Relaxed structures: LaCuIn3

In LaCuIn3, a fraction x of the La atoms was replaced by Y. Every composition used one cell of 10 atoms with 2 of these sites, and the atoms and the lattice relaxed.

LaCuIn3 (Fmm2), relaxed in r2SCAN (our DFT code):
{"group": "Fmm2", "cell": {"a": 6.451, "b": 6.461, "c": 11.483}, "sites": [["Cu", "4a", 0, 0, 0.6295], ["In", "4a", 0, 0, 0.4107], ["In", "8b", 0.25, 0.25, 0.2421], ["La", "4a", 0, 0, 0.9999]]}

LaCuIn3 (Fmm2), relaxed in HISS+SOC (our DFT code):
{"group": "Fmm2", "cell": {"a": 6.399, "b": 6.403, "c": 11.624}, "sites": [["Cu", "4a", 0, 0, 0.6256], ["In", "4a", 0, 0, 0.4086], ["In", "8b", 0.25, 0.25, 0.2433], ["La", "4a", 0, 0, 0.0035]]}

LaYCu2In6 (Amm2), relaxed in PBEsol (our DFT code):
{"group": "Amm2", "cell": {"a": 6.254, "b": 6.25, "c": 11.577}, "sites": [["Cu", "2a", 0, 0, 0.3763], ["Cu", "2b", 0.5, 0, 0.8767], ["In", "2a", 0, 0, 0.5893], ["In", "2b", 0.5, 0, 0.0893], ["In", "8f", 0.2496, 0.2493, 0.758], ["La", "2b", 0.5, 0, 0.4949], ["Y", "2a", 0, 0, 0.9929]]}

LaYCu2In6 (Amm2), relaxed in BEEF-vdW (VASP):
{"group": "Amm2", "cell": {"a": 6.381, "b": 6.377, "c": 11.988}, "sites": [["Cu", "2a", 0, 0, 0.6211], ["Cu", "2b", 0.5, 0, 0.1198], ["In", "2a", 0, 0, 0.4103], ["In", "2b", 0.5, 0, 0.9098], ["In", "8f", 0.2498, 0.2489, 0.2417], ["La", "2b", 0.5, 0, 0.5083], ["Y", "2a", 0, 0, 0.0125]]}

LaYCu2In6 (Amm2), relaxed in HSE06 (our DFT code):
{"group": "Amm2", "cell": {"a": 6.283, "b": 6.281, "c": 11.864}, "sites": [["Cu", "2a", 0, 0, 0.6207], ["Cu", "2b", 0.5, 0, 0.1197], ["In", "2a", 0, 0, 0.4094], ["In", "2b", 0.5, 0, 0.9091], ["In", "8f", 0.25, 0.249, 0.2426], ["La", "2b", 0.5, 0, 0.5076], ["Y", "2a", 0, 0, 0.0113]]}

LaYCu2In6 (Amm2), relaxed in HISS+SOC (our DFT code):
{"group": "Amm2", "cell": {"a": 6.254, "b": 6.252, "c": 11.85}, "sites": [["Cu", "2a", 0, 0, 0.3801], ["Cu", "2b", 0.5, 0, 0.8813], ["In", "2a", 0, 0, 0.5915], ["In", "2b", 0.5, 0, 0.092], ["In", "8f", 0.25, 0.2489, 0.757], ["La", "2b", 0.5, 0, 0.4916], ["Y", "2a", 0, 0, 0.987]]}

YCuIn3 (Fmm2), relaxed in r2SCAN (our DFT code):
{"group": "Fmm2", "cell": {"a": 6.164, "b": 6.167, "c": 11.891}, "sites": [["Cu", "4a", 0, 0, 0.6175], ["In", "4a", 0, 0, 0.4101], ["In", "8b", 0.25, 0.25, 0.241], ["Y", "4a", 0, 0, 0.0146]]}

YCuIn3 (Fmm2), relaxed in PBEsol (our DFT code):
{"group": "Fmm2", "cell": {"a": 6.113, "b": 6.117, "c": 11.791}, "sites": [["Cu", "4a", 0, 0, 0.6175], ["In", "4a", 0, 0, 0.4101], ["In", "8b", 0.25, 0.25, 0.241], ["Y", "4a", 0, 0, 0.0146]]}

YCuIn3 (Fmm2), relaxed in HSE06 (our DFT code):
{"group": "Fmm2", "cell": {"a": 6.173, "b": 6.178, "c": 11.947}, "sites": [["Cu", "4a", 0, 0, 0.6169], ["In", "4a", 0, 0, 0.4096], ["In", "8b", 0.25, 0.25, 0.2419], ["Y", "4a", 0, 0, 0.014]]}

YCuIn3 (Fmm2), relaxed in HISS+SOC (our DFT code):
{"group": "Fmm2", "cell": {"a": 6.148, "b": 6.153, "c": 11.909}, "sites": [["Cu", "4a", 0, 0, 0.6167], ["In", "4a", 0, 0, 0.409], ["In", "8b", 0.25, 0.25, 0.2422], ["Y", "4a", 0, 0, 0.014]]}
